Relaxed structures from a DFT study of C in place of N at the 180° domain wall on (21-30) in wurtzite AlN

They can include metastable forms and reference structures, such as a clean host or a free molecule. Learned potentials proposed many of the starting structures, and made any amorphous part.

The defect with the wall at one place (Al108CN107, charge -1), relaxed in r2SCAN+rVV10:
216
Lattice="10.0516 0 0 0 8.0474 0 -0.0002 2.8696 26.946" pbc="T T T"
N 2.699 0.24 0.377
N 7.723 0.241 0.376
Al 4.6 0.251 0.373
Al 9.624 0.252 0.375
N 0.185 1.942 0.716
Al 2.087 1.93 0.708
N 5.209 1.942 0.71
Al 7.112 1.932 0.705
N 2.693 5.421 1.38
Al 4.602 5.423 1.381
N 7.717 5.421 1.379
Al 9.626 5.424 1.384
N 0.196 7.136 1.68
Al 2.072 7.129 1.665
N 5.222 7.136 1.679
Al 7.098 7.13 1.664
N 2.706 2.541 2.347
Al 4.587 2.539 2.336
N 7.731 2.541 2.345
Al 9.612 2.539 2.338
N 0.193 4.256 2.678
Al 2.075 4.261 2.666
N 5.219 4.256 2.676
Al 7.101 4.261 2.666
N 2.698 7.712 3.334
Al 4.588 7.714 3.336
N 7.724 7.712 3.334
Al 9.614 7.714 3.337
N 0.186 1.389 3.671
Al 2.077 1.386 3.668
N 5.212 1.389 3.67
Al 7.103 1.387 3.668
N 2.699 4.833 4.331
Al 4.589 4.833 4.333
N 7.725 4.833 4.331
Al 9.614 4.833 4.333
N 0.186 6.558 4.659
Al 2.078 6.559 4.657
N 5.211 6.558 4.659
Al 7.104 6.559 4.657
N 2.699 1.961 5.329
Al 4.591 1.96 5.33
N 7.724 1.961 5.329
Al 9.617 1.961 5.33
N 0.186 3.686 5.657
Al 2.076 3.686 5.654
N 5.212 3.686 5.657
Al 7.101 3.686 5.655
N 2.699 7.13 6.318
Al 4.59 7.132 6.319
N 7.725 7.13 6.318
Al 9.616 7.133 6.319
N 0.186 0.807 6.652
Al 2.075 0.805 6.65
N 5.212 0.807 6.654
Al 7.101 0.805 6.651
N 2.706 4.263 7.311
Al 4.588 4.258 7.322
N 7.732 4.263 7.312
Al 9.614 4.258 7.321
N 0.192 5.978 7.642
N 5.218 5.978 7.643
Al 2.074 5.979 7.651
Al 7.099 5.98 7.652
N 2.711 1.383 8.307
Al 4.586 1.389 8.322
N 7.735 1.384 8.309
Al 9.611 1.39 8.32
N 0.18 3.098 8.606
Al 2.089 3.096 8.605
N 5.205 3.098 8.609
Al 7.114 3.097 8.607
N 2.697 6.575 9.277
Al 4.6 6.588 9.282
N 7.722 6.576 9.279
Al 9.624 6.588 9.281
N 0.187 8.279 9.605
Al 2.087 8.267 9.61
N 5.211 8.278 9.611
Al 7.112 8.268 9.614
Al 0.282 3.698 10.363
N 2.185 3.687 10.351
Al 5.308 3.697 10.367
N 7.21 3.687 10.354
Al 2.795 5.377 10.695
N 4.697 5.389 10.686
Al 7.821 5.378 10.698
N 9.724 5.389 10.683
Al 0.278 8.871 11.365
N 2.189 8.868 11.351
Al 5.304 8.869 11.373
N 7.213 8.868 11.357
N 9.707 2.536 11.65
Al 2.805 2.529 11.655
N 4.681 2.534 11.655
Al 7.831 2.529 11.659
Al 0.288 5.986 12.325
N 2.17 5.988 12.318
Al 5.315 5.984 12.328
N 7.195 5.987 12.322
N 9.706 7.703 12.636
Al 2.8 7.707 12.652
N 4.681 7.701 12.652
Al 7.825 7.708 12.66
Al 0.282 3.116 13.325
N 2.173 3.111 13.308
Al 5.309 3.112 13.33
N 7.198 3.111 13.312
N 4.682 4.834 13.645
N 9.71 4.837 13.642
Al 2.789 4.834 13.66
Al 7.821 4.834 13.664
Al 0.278 8.28 14.308
N 2.169 8.28 14.298
Al 5.306 8.277 14.326
N 7.192 8.278 14.31
Al 2.788 1.955 14.645
N 4.68 1.955 14.638
N 9.705 1.954 14.621
Al 7.814 1.957 14.652
Al 0.263 5.413 15.327
N 2.159 5.407 15.304
Al 5.302 5.406 15.318
N 7.19 5.406 15.31
Al 2.782 7.132 15.64
N 4.67 7.126 15.631
N 9.698 7.143 15.603
Al 7.812 7.134 15.662
Al 0.269 2.526 16.296
N 2.162 2.528 16.291
Al 5.299 2.53 16.312
N 7.185 2.529 16.301
N 9.695 4.23 16.612
Al 2.78 4.251 16.636
N 4.668 4.252 16.625
Al 7.81 4.256 16.654
Al 0.266 7.698 17.303
N 2.179 7.719 17.279
Al 5.265 7.7 17.31
N 7.139 7.709 17.294
Al 2.777 9.431 17.633
N 4.666 9.437 17.636
Al 7.807 9.414 17.634
N 9.695 9.445 17.611
Al 0.263 4.816 18.299
N 2.178 4.795 18.292
Al 5.264 4.829 18.301
N 7.139 4.812 18.297
Al 2.715 6.55 18.633
Al 7.805 6.55 18.633
C 9.7 6.546 18.633
N 4.631 6.551 18.633
Al 0.255 9.968 19.293
N 2.153 9.988 19.299
Al 5.297 10 19.296
N 7.184 9.994 19.298
N 9.696 3.636 19.633
Al 2.774 3.666 19.626
N 4.664 3.671 19.637
Al 7.811 3.68 19.614
Al 0.266 7.119 20.297
N 2.18 7.132 20.327
Al 5.266 7.124 20.288
N 7.139 7.129 20.308
Al 7.81 8.838 20.619
Al 2.78 8.851 20.628
N 4.668 8.859 20.632
N 9.696 8.858 20.663
Al 0.259 4.256 21.271
N 2.156 4.25 21.292
Al 5.3 4.251 21.282
N 7.189 4.253 21.288
Al 2.782 5.973 21.624
N 4.67 5.968 21.633
Al 7.813 5.983 21.605
N 9.699 5.971 21.664
Al 0.272 9.434 22.293
N 2.167 9.432 22.302
Al 5.301 9.426 22.281
N 7.19 9.429 22.294
Al 2.788 3.108 22.608
N 4.679 3.105 22.622
Al 7.82 3.107 22.603
N 9.706 3.112 22.63
N 2.17 6.55 23.298
Al 0.277 6.553 23.288
Al 5.306 6.551 23.272
N 7.194 6.551 23.288
Al 2.794 8.273 23.606
N 4.684 8.274 23.621
Al 7.821 8.274 23.602
N 9.711 8.278 23.633
Al 0.284 3.684 24.276
N 2.168 3.687 24.282
Al 5.312 3.679 24.272
N 7.193 3.685 24.277
Al 2.802 5.401 24.612
N 4.683 5.398 24.614
Al 7.827 5.402 24.605
N 9.707 5.399 24.629
Al 0.292 8.86 25.281
N 2.168 8.854 25.281
Al 5.318 8.858 25.273
N 7.193 8.854 25.278
Al 2.791 10.566 25.561
N 4.7 10.567 25.576
Al 7.818 10.567 25.559
N 9.727 10.569 25.58
Al 0.282 6.011 26.246
Al 5.308 6.01 26.237
N 7.209 5.999 26.248
N 2.185 5.998 26.254
Al 2.795 7.691 26.569
N 4.697 7.701 26.58
Al 7.821 7.691 26.567
N 9.723 7.702 26.585

The defect with the wall at one place (Al108CN107, charge -1), relaxed in r2SCAN+rVV10:
216
Lattice="10.0516 0 0 0 8.0474 0 -0.0002 2.8696 26.946" pbc="T T T"
N 2.683 0.24 0.368
Al 4.584 0.25 0.38
N 7.708 0.239 0.364
Al 9.61 0.251 0.376
N 0.169 1.942 0.696
Al 2.072 1.931 0.711
N 5.195 1.942 0.699
Al 7.098 1.93 0.708
N 2.68 5.421 1.371
Al 4.588 5.421 1.386
N 7.704 5.421 1.365
Al 9.614 5.424 1.378
N 0.186 7.135 1.663
Al 2.061 7.129 1.672
N 5.211 7.134 1.669
Al 7.087 7.129 1.669
N 2.697 2.54 2.336
Al 4.578 2.537 2.341
N 7.723 2.54 2.332
Al 9.605 2.538 2.339
N 0.187 4.255 2.65
Al 2.067 4.26 2.674
N 5.211 4.254 2.665
Al 7.093 4.26 2.666
N 2.695 7.711 3.326
Al 4.583 7.711 3.343
N 7.719 7.711 3.321
Al 9.61 7.716 3.338
N 0.182 1.389 3.655
Al 2.072 1.387 3.677
N 5.21 1.386 3.659
Al 7.103 1.386 3.673
N 2.7 4.831 4.323
Al 4.586 4.829 4.339
N 7.724 4.832 4.311
Al 9.614 4.833 4.321
N 0.187 6.554 4.634
Al 2.078 6.556 4.665
N 5.212 6.554 4.652
Al 7.104 6.555 4.658
N 2.702 1.959 5.323
Al 4.59 1.958 5.331
N 7.734 1.959 5.318
Al 9.63 1.965 5.341
N 0.194 3.695 5.617
N 5.223 3.678 5.644
Al 2.081 3.686 5.675
Al 7.11 3.684 5.654
N 2.708 7.129 6.314
Al 4.593 7.13 6.325
N 7.73 7.128 6.304
Al 9.623 7.126 6.309
N 0.197 0.783 6.625
N 5.224 0.804 6.639
Al 7.113 0.803 6.649
Al 2.083 0.809 6.668
Al 9.626 4.25 7.316
N 2.754 4.261 7.307
Al 4.627 4.253 7.323
N 7.713 4.271 7.292
N 0.198 5.997 7.624
Al 2.085 5.966 7.648
N 5.227 5.989 7.649
Al 7.116 5.983 7.647
N 7.714 1.347 8.306
N 2.754 1.365 8.31
Al 4.628 1.381 8.314
Al 9.629 1.369 8.312
C 0.194 3.098 8.647
Al 2.088 3.102 8.646
N 5.261 3.104 8.646
Al 7.178 3.102 8.646
N 2.708 6.547 9.311
N 7.739 6.54 9.312
Al 9.637 6.52 9.307
Al 4.596 6.552 9.309
N 0.196 8.236 9.646
Al 2.082 8.28 9.627
Al 7.118 8.266 9.639
N 5.228 8.27 9.65
N 2.753 3.682 10.322
Al 4.627 3.677 10.301
N 7.712 3.685 10.34
Al 9.626 3.673 10.31
Al 2.082 5.39 10.632
N 5.224 5.412 10.645
Al 7.112 5.404 10.642
N 0.196 5.411 10.677
N 2.703 8.853 11.301
Al 4.593 8.851 11.295
N 7.736 8.851 11.305
Al 9.633 8.856 11.285
Al 2.08 2.536 11.619
N 5.222 2.521 11.647
Al 7.11 2.526 11.638
N 0.193 2.524 11.677
N 2.702 5.982 12.307
Al 4.591 5.979 12.294
N 7.725 5.985 12.315
Al 9.62 5.986 12.306
N 0.186 7.712 12.643
Al 2.072 7.707 12.616
N 5.213 7.705 12.636
Al 7.104 7.709 12.622
N 2.698 3.103 13.301
Al 4.586 3.104 13.286
N 7.722 3.103 13.312
Al 9.615 3.105 13.302
N 0.181 4.831 13.647
Al 2.071 4.826 13.616
N 5.207 4.827 13.634
Al 7.098 4.826 13.62
N 2.699 8.285 14.29
Al 4.58 8.279 14.286
N 7.724 8.287 14.295
Al 9.608 8.284 14.29
N 0.185 1.952 14.642
Al 2.065 1.955 14.619
N 5.209 1.95 14.628
Al 7.09 1.954 14.625
N 2.699 5.407 15.291
Al 4.574 5.411 15.287
N 7.723 5.407 15.294
Al 9.6 5.413 15.294
N 0.165 7.122 15.593
Al 2.074 7.12 15.572
N 5.192 7.12 15.589
Al 7.101 7.119 15.574
N 2.683 2.552 16.262
Al 4.584 2.563 16.25
N 7.707 2.551 16.267
Al 9.61 2.563 16.259
Al 2.071 4.244 16.58
Al 7.097 4.243 16.582
N 0.169 4.255 16.599
N 5.195 4.254 16.593
Al 0.268 7.722 17.335
N 2.17 7.71 17.335
Al 5.292 7.72 17.332
N 7.194 7.709 17.336
Al 2.78 9.401 17.664
N 4.683 9.412 17.669
Al 7.805 9.399 17.668
N 9.707 9.411 17.675
Al 0.266 4.846 18.343
N 2.175 4.843 18.339
Al 5.29 4.845 18.34
N 7.199 4.843 18.34
Al 2.794 6.552 18.623
N 4.67 6.558 18.638
Al 7.82 6.551 18.624
N 9.696 6.558 18.639
Al 0.28 10.009 19.297
N 2.162 10.011 19.305
Al 5.306 10.008 19.295
N 7.186 10.011 19.306
Al 2.792 3.683 19.625
N 4.674 3.678 19.635
Al 7.817 3.683 19.625
N 9.699 3.679 19.637
Al 0.278 7.136 20.296
N 2.168 7.134 20.293
Al 5.304 7.136 20.295
N 7.194 7.134 20.293
Al 2.79 8.856 20.627
N 4.681 8.859 20.629
Al 7.816 8.856 20.628
N 9.707 8.859 20.63
Al 0.278 4.255 21.293
N 2.168 4.255 21.29
Al 5.304 4.255 21.292
N 7.193 4.255 21.29
Al 2.789 5.981 21.617
N 4.681 5.98 21.618
Al 7.814 5.981 21.617
N 9.707 5.981 21.619
Al 0.276 9.43 22.289
N 2.168 9.431 22.288
Al 5.301 9.43 22.289
N 7.194 9.431 22.288
Al 2.791 3.109 22.614
N 4.68 3.108 22.616
Al 7.817 3.108 22.613
N 9.706 3.108 22.616
Al 0.277 6.555 23.279
N 2.168 6.552 23.278
Al 5.303 6.555 23.279
N 7.194 6.552 23.277
Al 2.791 8.275 23.611
N 4.681 8.277 23.613
Al 7.817 8.275 23.61
N 9.707 8.277 23.612
Al 0.279 3.68 24.281
N 2.161 3.685 24.271
Al 5.304 3.68 24.281
N 7.186 3.685 24.27
Al 2.793 5.402 24.612
N 4.674 5.4 24.602
Al 7.819 5.402 24.61
N 9.7 5.4 24.601
Al 0.281 8.86 25.28
N 2.157 8.853 25.268
Al 5.306 8.859 25.282
N 7.182 8.853 25.266
Al 2.778 10.566 25.567
N 4.687 10.568 25.568
Al 7.803 10.565 25.564
N 9.712 10.568 25.566
Al 0.268 6.01 26.24
N 2.171 5.998 26.238
Al 5.293 6.01 26.241
N 7.195 5.998 26.236
Al 2.78 7.69 26.573
N 4.682 7.701 26.57
Al 7.805 7.689 26.569
N 9.706 7.701 26.564

The defect with the wall at one place (Al108CN107, charge -1), relaxed in r2SCAN+rVV10:
216
Lattice="10.0516 0 0 0 8.0474 0 -0.0002 2.8696 26.946" pbc="T T T"
N 2.691 0.24 0.37
N 7.716 0.24 0.37
Al 4.593 0.251 0.376
Al 9.618 0.252 0.376
N 0.177 1.943 0.704
Al 2.079 1.93 0.707
N 5.202 1.943 0.704
Al 7.105 1.931 0.707
N 2.685 5.42 1.373
Al 4.594 5.423 1.383
N 7.71 5.42 1.373
Al 9.619 5.423 1.382
N 0.19 7.136 1.671
Al 2.066 7.129 1.665
N 5.215 7.135 1.673
Al 7.091 7.129 1.666
N 2.698 2.541 2.339
Al 4.58 2.539 2.337
N 7.724 2.541 2.339
Al 9.605 2.54 2.337
N 0.186 4.256 2.669
Al 2.068 4.261 2.667
N 5.212 4.256 2.671
Al 7.094 4.261 2.667
N 2.692 7.712 3.326
Al 4.582 7.714 3.338
N 7.717 7.712 3.327
Al 9.607 7.715 3.335
N 0.179 1.389 3.661
Al 2.07 1.386 3.669
N 5.205 1.389 3.664
Al 7.096 1.386 3.67
N 2.693 4.833 4.325
Al 4.582 4.832 4.335
N 7.718 4.833 4.325
Al 9.608 4.833 4.333
N 0.18 6.559 4.647
Al 2.072 6.559 4.657
N 5.205 6.558 4.652
Al 7.097 6.559 4.658
N 2.693 1.96 5.322
Al 4.586 1.959 5.332
N 7.718 1.961 5.323
Al 9.611 1.961 5.329
N 0.181 3.685 5.648
Al 2.07 3.685 5.656
N 5.207 3.685 5.651
Al 7.096 3.686 5.658
N 2.694 7.131 6.309
Al 4.584 7.132 6.321
N 7.719 7.131 6.311
Al 9.61 7.135 6.314
N 0.18 0.808 6.643
N 5.207 0.807 6.649
Al 2.07 0.805 6.652
Al 7.096 0.806 6.655
N 2.701 4.26 7.306
Al 4.583 4.255 7.325
N 7.727 4.263 7.307
Al 9.61 4.258 7.322
N 0.188 5.978 7.621
Al 2.068 5.978 7.647
N 5.214 5.976 7.634
Al 7.094 5.98 7.653
N 2.707 1.384 8.302
Al 4.582 1.39 8.326
N 7.731 1.383 8.307
Al 9.607 1.392 8.322
N 0.175 3.099 8.602
Al 2.079 3.096 8.61
N 5.205 3.097 8.605
Al 7.116 3.098 8.614
N 2.696 6.573 9.263
Al 4.597 6.583 9.281
N 7.712 6.578 9.272
Al 9.616 6.588 9.264
N 0.188 8.272 9.588
Al 2.084 8.261 9.607
N 5.204 8.276 9.608
Al 7.107 8.268 9.619
Al 0.268 3.699 10.376
N 2.174 3.684 10.352
Al 5.307 3.696 10.369
N 7.207 3.688 10.357
N 9.724 5.401 10.647
Al 2.785 5.376 10.688
N 4.685 5.383 10.677
Al 7.824 5.382 10.708
N 2.184 8.86 11.346
Al 0.271 8.86 11.355
Al 5.298 8.866 11.375
N 7.2 8.865 11.36
N 4.67 2.529 11.647
N 9.695 2.506 11.631
Al 2.797 2.52 11.651
Al 7.825 2.529 11.669
Al 0.281 5.975 12.321
N 2.183 5.999 12.302
Al 5.281 5.979 12.327
N 7.146 5.991 12.314
N 9.698 7.715 12.635
Al 2.789 7.706 12.654
N 4.669 7.707 12.662
Al 7.819 7.692 12.654
Al 0.274 3.094 13.323
N 2.188 3.072 13.312
Al 5.274 3.109 13.327
N 7.147 3.092 13.318
Al 2.722 4.825 13.656
N 4.639 4.83 13.654
Al 7.812 4.827 13.656
C 9.707 4.823 13.653
Al 0.262 8.241 14.318
N 2.159 8.262 14.322
Al 5.305 8.274 14.322
N 7.191 8.269 14.321
Al 2.778 1.941 14.647
Al 7.814 1.956 14.635
N 4.67 1.946 14.658
N 9.702 1.911 14.653
Al 0.271 5.394 15.318
N 2.185 5.407 15.348
Al 5.27 5.4 15.31
N 7.144 5.405 15.33
Al 7.814 7.113 15.642
Al 2.783 7.126 15.651
N 4.671 7.134 15.655
N 9.699 7.132 15.685
Al 0.262 2.532 16.294
N 2.159 2.525 16.315
Al 5.303 2.527 16.305
N 7.192 2.528 16.311
Al 2.784 4.249 16.646
Al 7.815 4.259 16.627
N 4.672 4.244 16.655
N 9.701 4.247 16.686
Al 0.275 7.709 17.313
N 2.167 7.707 17.322
Al 5.304 7.702 17.302
N 7.191 7.704 17.314
Al 2.787 9.43 17.635
N 4.68 9.427 17.646
Al 7.819 9.428 17.629
N 9.707 9.433 17.653
Al 0.277 4.829 18.311
N 2.169 4.829 18.319
Al 5.305 4.827 18.295
N 7.193 4.829 18.309
Al 2.791 6.553 18.632
N 4.682 6.552 18.64
Al 7.818 6.553 18.628
N 9.709 6.556 18.653
Al 0.279 10.008 19.297
N 2.172 10.005 19.308
Al 5.307 10.003 19.293
N 7.197 10.003 19.303
Al 2.795 3.68 19.63
N 4.685 3.679 19.637
Al 7.821 3.681 19.623
N 9.71 3.681 19.651
Al 0.282 7.132 20.296
N 2.174 7.13 20.303
Al 5.308 7.129 20.288
N 7.198 7.13 20.3
Al 2.796 8.854 20.623
N 4.687 8.853 20.632
Al 7.822 8.854 20.62
N 9.713 8.856 20.636
Al 0.284 4.256 21.293
N 2.175 4.256 21.298
Al 5.31 4.255 21.285
N 7.199 4.256 21.293
Al 2.797 5.98 21.619
N 4.688 5.979 21.625
Al 7.823 5.979 21.617
N 9.713 5.981 21.631
Al 0.283 9.43 22.287
N 2.176 9.429 22.293
Al 5.309 9.428 22.284
N 7.202 9.429 22.29
Al 2.8 3.107 22.612
N 4.689 3.107 22.62
Al 7.825 3.107 22.609
N 9.714 3.107 22.625
Al 0.285 6.555 23.28
N 2.176 6.552 23.286
Al 5.311 6.554 23.276
N 7.202 6.552 23.284
Al 2.8 8.275 23.608
N 4.69 8.277 23.618
Al 7.826 8.275 23.606
N 9.715 8.278 23.62
Al 0.288 3.68 24.28
N 2.17 3.685 24.276
Al 5.314 3.68 24.277
N 7.195 3.685 24.274
Al 2.802 5.402 24.61
N 4.684 5.4 24.608
Al 7.828 5.402 24.609
N 9.709 5.4 24.61
Al 0.291 8.86 25.28
N 2.167 8.853 25.273
Al 5.316 8.86 25.278
N 7.192 8.853 25.272
Al 2.789 10.566 25.563
N 4.698 10.568 25.572
Al 7.814 10.566 25.562
N 9.723 10.568 25.574
Al 0.277 6.011 26.24
N 2.18 5.998 26.243
Al 5.303 6.011 26.239
N 7.205 5.998 26.243
Al 2.79 7.69 26.569
N 4.692 7.702 26.575
Al 7.815 7.69 26.569
N 9.717 7.702 26.575

The defect with the wall at one place (Al108CN107, charge -1), relaxed in r2SCAN+rVV10:
216
Lattice="10.0516 0 0 0 8.0474 0 -0.0002 2.8696 26.946" pbc="T T T"
N 2.69 0.24 0.371
N 7.715 0.24 0.371
Al 4.592 0.251 0.376
Al 9.617 0.252 0.377
N 0.176 1.944 0.703
Al 2.079 1.93 0.706
N 5.201 1.944 0.703
Al 7.104 1.931 0.707
N 2.683 5.42 1.373
Al 4.593 5.423 1.383
N 7.709 5.42 1.374
Al 9.618 5.423 1.383
N 0.188 7.136 1.672
Al 2.064 7.129 1.665
N 5.214 7.135 1.673
Al 7.09 7.129 1.667
N 2.697 2.541 2.337
Al 4.578 2.54 2.336
N 7.722 2.542 2.338
Al 9.604 2.54 2.335
N 0.184 4.256 2.671
Al 2.067 4.261 2.667
N 5.21 4.256 2.672
Al 7.092 4.261 2.669
N 2.69 7.711 3.326
Al 4.58 7.713 3.338
N 7.715 7.711 3.329
Al 9.605 7.714 3.336
N 0.177 1.389 3.659
Al 2.068 1.386 3.666
N 5.204 1.389 3.661
Al 7.094 1.386 3.668
N 2.691 4.833 4.325
Al 4.58 4.833 4.336
N 7.716 4.833 4.328
Al 9.606 4.834 4.336
N 0.177 6.56 4.65
Al 2.07 6.559 4.657
N 5.203 6.559 4.654
Al 7.096 6.56 4.662
N 2.692 1.961 5.316
Al 4.582 1.959 5.327
N 7.716 1.961 5.32
Al 9.607 1.961 5.325
N 0.178 3.683 5.65
Al 2.069 3.684 5.658
N 5.204 3.683 5.652
Al 7.095 3.685 5.662
N 2.692 7.133 6.31
Al 4.584 7.132 6.324
N 7.716 7.134 6.317
Al 9.608 7.135 6.32
N 0.178 0.813 6.64
Al 2.068 0.81 6.648
N 5.205 0.81 6.644
Al 7.094 0.812 6.654
N 2.692 4.254 7.308
Al 4.583 4.257 7.32
N 7.718 4.255 7.313
Al 9.608 4.257 7.319
N 0.177 5.981 7.627
Al 2.066 5.978 7.641
N 5.208 5.979 7.638
Al 7.096 5.979 7.652
N 2.701 1.389 8.295
Al 4.583 1.382 8.318
N 7.725 1.389 8.304
Al 9.608 1.386 8.316
N 0.182 3.104 8.634
Al 2.062 3.103 8.648
N 5.215 3.101 8.633
Al 7.098 3.109 8.66
N 2.711 6.557 9.282
Al 4.58 6.562 9.313
N 7.727 6.555 9.305
Al 9.607 6.56 9.307
N 0.18 8.265 9.58
Al 2.085 8.264 9.593
N 5.201 8.269 9.6
Al 7.111 8.27 9.609
N 2.69 3.695 10.265
Al 4.588 3.707 10.276
N 7.715 3.71 10.282
Al 9.625 3.72 10.294
N 0.204 5.412 10.566
Al 2.09 5.395 10.596
N 5.188 5.399 10.598
Al 7.093 5.398 10.626
Al 0.275 8.858 11.345
N 2.179 8.851 11.335
Al 5.303 8.867 11.364
N 7.2 8.859 11.352
Al 2.784 2.494 11.684
N 4.684 2.508 11.675
Al 7.818 2.505 11.705
N 9.716 2.486 11.659
N 2.217 5.997 12.325
Al 0.276 5.981 12.358
Al 5.254 5.988 12.368
N 7.143 6.003 12.362
Al 2.795 7.7 12.647
N 9.699 7.713 12.63
N 4.666 7.716 12.659
Al 7.824 7.685 12.65
Al 0.279 3.094 13.317
N 2.182 3.074 13.317
Al 5.281 3.107 13.322
N 7.146 3.096 13.322
Al 2.732 4.822 13.654
N 4.636 4.82 13.661
Al 7.815 4.831 13.651
C 9.701 4.815 13.655
Al 0.264 8.246 14.316
N 2.161 8.264 14.316
Al 5.309 8.279 14.321
N 7.195 8.276 14.318
Al 7.819 1.958 14.64
Al 2.782 1.941 14.651
N 4.673 1.948 14.66
N 9.705 1.913 14.655
Al 0.273 5.393 15.317
N 2.185 5.405 15.347
Al 5.275 5.398 15.314
N 7.147 5.405 15.333
Al 2.784 7.126 15.646
N 4.674 7.134 15.65
Al 7.814 7.115 15.638
N 9.702 7.132 15.681
Al 0.264 2.532 16.295
N 2.162 2.526 16.316
Al 5.304 2.528 16.306
N 7.194 2.53 16.313
Al 2.785 4.25 16.647
Al 7.817 4.261 16.629
N 4.673 4.244 16.657
N 9.703 4.248 16.685
Al 0.276 7.709 17.31
N 2.169 7.707 17.319
Al 5.305 7.702 17.299
N 7.193 7.705 17.312
Al 2.789 9.43 17.635
N 4.681 9.427 17.646
Al 7.821 9.428 17.629
N 9.709 9.433 17.653
Al 0.278 4.83 18.311
N 2.17 4.829 18.32
Al 5.307 4.828 18.297
N 7.195 4.83 18.311
Al 2.792 6.554 18.63
N 4.683 6.553 18.639
Al 7.819 6.554 18.627
N 9.71 6.557 18.651
Al 0.281 10.008 19.297
N 2.173 10.005 19.308
Al 5.308 10.003 19.293
N 7.198 10.004 19.303
Al 2.796 3.68 19.63
N 4.686 3.679 19.637
Al 7.822 3.681 19.623
N 9.711 3.681 19.651
Al 0.283 7.132 20.295
N 2.175 7.131 20.302
Al 5.309 7.129 20.287
N 7.199 7.13 20.299
Al 2.797 8.854 20.623
N 4.688 8.854 20.632
Al 7.823 8.855 20.62
N 9.714 8.856 20.636
Al 0.284 4.256 21.293
N 2.175 4.256 21.298
Al 5.311 4.255 21.285
N 7.2 4.256 21.294
Al 2.798 5.98 21.618
N 4.689 5.979 21.625
Al 7.823 5.98 21.616
N 9.714 5.981 21.63
Al 0.283 9.43 22.287
N 2.176 9.43 22.293
Al 5.31 9.428 22.284
N 7.202 9.429 22.291
Al 2.8 3.107 22.612
N 4.689 3.107 22.62
Al 7.825 3.107 22.61
N 9.714 3.108 22.625
Al 0.285 6.556 23.279
N 2.176 6.552 23.285
Al 5.311 6.555 23.276
N 7.202 6.552 23.283
Al 2.8 8.275 23.608
N 4.69 8.277 23.618
Al 7.826 8.275 23.607
N 9.716 8.278 23.62
Al 0.288 3.68 24.28
N 2.17 3.685 24.276
Al 5.314 3.68 24.277
N 7.196 3.685 24.275
Al 2.802 5.402 24.609
N 4.683 5.4 24.607
Al 7.828 5.402 24.608
N 9.709 5.4 24.609
Al 0.29 8.86 25.28
N 2.166 8.853 25.273
Al 5.316 8.86 25.279
N 7.192 8.853 25.273
Al 2.788 10.566 25.563
N 4.697 10.568 25.573
Al 7.813 10.566 25.562
N 9.723 10.569 25.574
Al 0.276 6.011 26.239
N 2.179 5.998 26.242
Al 5.302 6.011 26.238
N 7.205 5.998 26.242
Al 2.789 7.69 26.569
N 4.691 7.702 26.575
Al 7.814 7.69 26.569
N 9.716 7.702 26.576
